Relaxed point defects in MgCdSn2P4 (I-4)

Each is one defect in a periodic cell, named by the atoms that it adds and removes. Nearby atoms may have rearranged, and its site needn't be the most stable one. Unless it was free, the lattice is the bulk crystal's, which may come from another functional.

Sn in place of one Mg atom (Cd12Mg11P48Sn25, charge +2), relaxed in r2SCAN+rVV10:
96
Lattice="-8.8474 -8.8474 -5.7482 8.8474 -8.8474 -5.7482 5.8982 -5.8982 11.4964" pbc="T T T"
P 1.497 -16.226 -10.053
Cd -0.044 -14.705 -8.577
P -4.433 -13.213 -7.178
P 1.508 -13.242 -7.163
P 1.484 -19.146 -7.137
Sn 5.887 -11.817 -5.81
Sn 0.004 -17.688 -5.712
Mg -2.971 -14.72 -5.738
Mg 2.964 -14.729 -5.728
Sn 0.001 -11.801 -5.744
Mg 2.932 -8.855 -5.744
Mg -2.923 -8.841 -5.743
P 4.45 -19.204 -4.314
P 1.458 -16.194 -4.321
P -1.437 -13.295 -4.332
P 4.489 -13.259 -4.317
P -4.442 -10.292 -4.323
P 1.442 -10.312 -4.328
P 7.353 -10.318 -4.303
P -1.427 -7.389 -4.323
P 4.445 -7.401 -4.32
Cd 2.96 -17.686 -2.867
Sn 5.909 -14.75 -2.869
Sn 0.005 -14.744 -2.873
Cd -2.929 -11.808 -2.871
Cd 2.945 -11.791 -2.873
Sn 0.005 -8.855 -2.874
Cd -2.948 -5.928 -2.877
Cd 2.929 -5.898 -2.864
Cd 8.897 -11.839 -2.831
Sn -5.886 -8.901 -2.833
Sn 5.891 -8.792 -2.83
P 4.429 -22.096 -1.447
P -1.442 -16.201 -1.428
P 4.444 -16.179 -1.417
P 1.459 -13.302 -1.427
P 7.35 -13.3 -1.414
P -1.457 -10.29 -1.422
P 4.464 -10.297 -1.43
P -4.46 -7.407 -1.414
P 1.464 -7.421 -1.421
P 7.361 -7.388 -1.387
P -1.44 -4.408 -1.429
Mg 0.02 -17.706 -0.018
Mg 5.898 -17.676 -0.003
Sn 2.949 -14.734 -0.002
Sn 8.856 -14.745 -0.003
Mg 0.016 -11.789 -0.017
Mg 5.904 -11.798 0.011
Sn -2.952 -8.863 0
Sn 2.96 -8.854 -0.001
Mg 0.006 -5.928 -0.004
Sn 0 -0.001 -0.001
Sn 2.966 -2.966 0.064
P 4.398 -19.131 1.428
P 1.508 -16.248 1.41
P 7.403 -16.226 1.417
P -1.495 -13.27 1.387
P 4.396 -13.257 1.421
P 10.29 -13.25 1.426
P 1.519 -10.349 1.414
P 7.408 -10.343 1.43
P -1.518 -7.361 1.413
P 4.398 -7.358 1.413
P 1.5 -4.465 1.421
Cd 11.76 -14.798 2.833
Cd 0.046 -14.703 2.831
Sn -2.889 -11.79 2.832
Cd 0.014 -8.843 2.849
Sn 2.95 -17.669 2.888
Sn 8.828 -17.696 2.859
Cd 5.902 -14.737 2.882
Sn 2.97 -11.789 2.866
Sn 8.844 -11.804 2.881
Cd 5.897 -8.848 2.875
Sn 2.959 -5.921 2.878
P 10.287 -16.253 4.323
P 4.416 -16.249 4.333
P 1.517 -13.248 4.324
P 7.396 -13.233 4.34
P 10.339 -10.382 4.32
P -1.499 -10.343 4.319
P 4.407 -10.35 4.333
P 1.49 -7.347 4.327
P 4.405 -4.458 4.315
Sn 0.018 -11.786 5.684
Sn 5.899 -11.789 5.75
Mg 2.923 -8.875 5.742
Sn 5.902 -5.91 5.713
Sn 11.783 -11.782 5.81
Mg 2.96 -2.97 5.757
P 4.444 -7.392 7.136
P 1.418 -10.341 7.181
P 7.351 -10.285 7.17
Sn 5.851 -8.858 8.582
P 7.373 -7.395 10.053

Mg in place of one Sn atom (Cd12Mg13P48Sn23, charge -2), relaxed in r2SCAN+rVV10:
96
Lattice="-8.8474 -8.8474 -5.7482 8.8474 -8.8474 -5.7482 5.8982 -5.8982 11.4964" pbc="T T T"
P 1.498 -16.24 -10.069
Cd -0.004 -14.744 -8.591
P 1.486 -19.171 -7.189
P -4.416 -13.239 -7.189
P 1.488 -13.229 -7.144
Mg -2.953 -8.858 -5.754
Sn 0.066 -17.679 -5.722
Mg 2.917 -14.804 -5.732
Mg -2.923 -14.692 -5.733
Sn -0.071 -11.82 -5.72
Sn 5.878 -11.815 -5.733
Mg 2.938 -8.856 -5.726
Mg 8.84 -8.852 -5.742
P 4.458 -19.195 -4.317
P 1.423 -16.195 -4.325
P -1.426 -13.307 -4.326
P 4.428 -13.298 -4.323
P -4.461 -10.309 -4.327
P 1.429 -10.317 -4.337
P 7.328 -10.311 -4.33
P -1.439 -7.405 -4.331
P 4.464 -7.401 -4.324
Cd 2.921 -17.655 -2.919
Mg -0.003 -14.752 -2.871
Sn 5.871 -14.759 -2.869
Cd -2.923 -11.85 -2.915
Cd 8.844 -11.818 -2.892
Sn -5.905 -8.866 -2.873
Sn -0.004 -8.879 -2.87
Sn 5.916 -8.838 -2.851
Cd -2.945 -5.908 -2.88
Cd 2.939 -5.919 -2.87
Cd 2.899 -11.825 -2.821
P 4.437 -22.078 -1.405
P -1.451 -16.179 -1.419
P 4.429 -16.186 -1.4
P 1.44 -13.326 -1.418
P 7.343 -13.311 -1.425
P -1.457 -10.32 -1.412
P 4.441 -10.285 -1.429
P -4.436 -7.417 -1.434
P 1.447 -7.427 -1.415
P 7.363 -7.413 -1.393
P -1.46 -4.398 -1.411
Sn 2.935 -20.626 0.003
Mg 5.883 -17.694 0.002
Sn 2.925 -14.682 -0.019
Sn 8.848 -14.74 0.001
Mg 0.051 -11.834 -0.009
Mg 5.898 -11.786 0.003
Sn -2.95 -8.869 -0.007
Sn 2.956 -8.852 0.015
Mg -0.006 -5.917 0.001
Sn 2.951 -2.955 -0.003
P 4.388 -19.153 1.434
P 1.513 -16.24 1.395
P 7.409 -16.242 1.417
P -1.518 -13.271 1.401
P 4.411 -13.247 1.434
P 10.282 -13.246 1.431
P 1.502 -10.333 1.443
P 7.409 -10.333 1.405
P -1.521 -7.362 1.423
P 4.411 -7.357 1.414
P 1.512 -4.465 1.407
Cd -0.003 -14.76 2.847
Sn 2.941 -17.67 2.869
Sn 8.83 -17.706 2.889
Cd 5.913 -14.733 2.877
Cd 11.779 -14.743 2.9
Sn -2.943 -11.82 2.858
Sn 2.952 -11.805 2.877
Sn 8.84 -11.769 2.878
Cd -0.009 -8.845 2.889
Cd 5.937 -8.825 2.917
Sn 2.974 -5.898 2.875
P 10.287 -16.261 4.344
P 4.411 -16.232 4.307
P 1.483 -13.251 4.325
P 7.409 -13.233 4.339
P -1.509 -10.365 4.335
P 4.396 -10.358 4.328
P 10.299 -10.331 4.335
P 1.499 -7.335 4.331
P 4.41 -4.469 4.347
Sn -0.006 -11.807 5.748
Sn 5.891 -11.799 5.746
Mg 8.788 -8.823 5.737
Sn 5.915 -5.973 5.726
Mg 2.954 -2.956 5.745
Mg 2.948 -8.851 5.757
P 1.433 -10.307 7.17
P 7.329 -10.323 7.185
P 4.424 -7.389 7.2
Sn 5.885 -8.849 8.624
P 7.348 -7.407 10.078
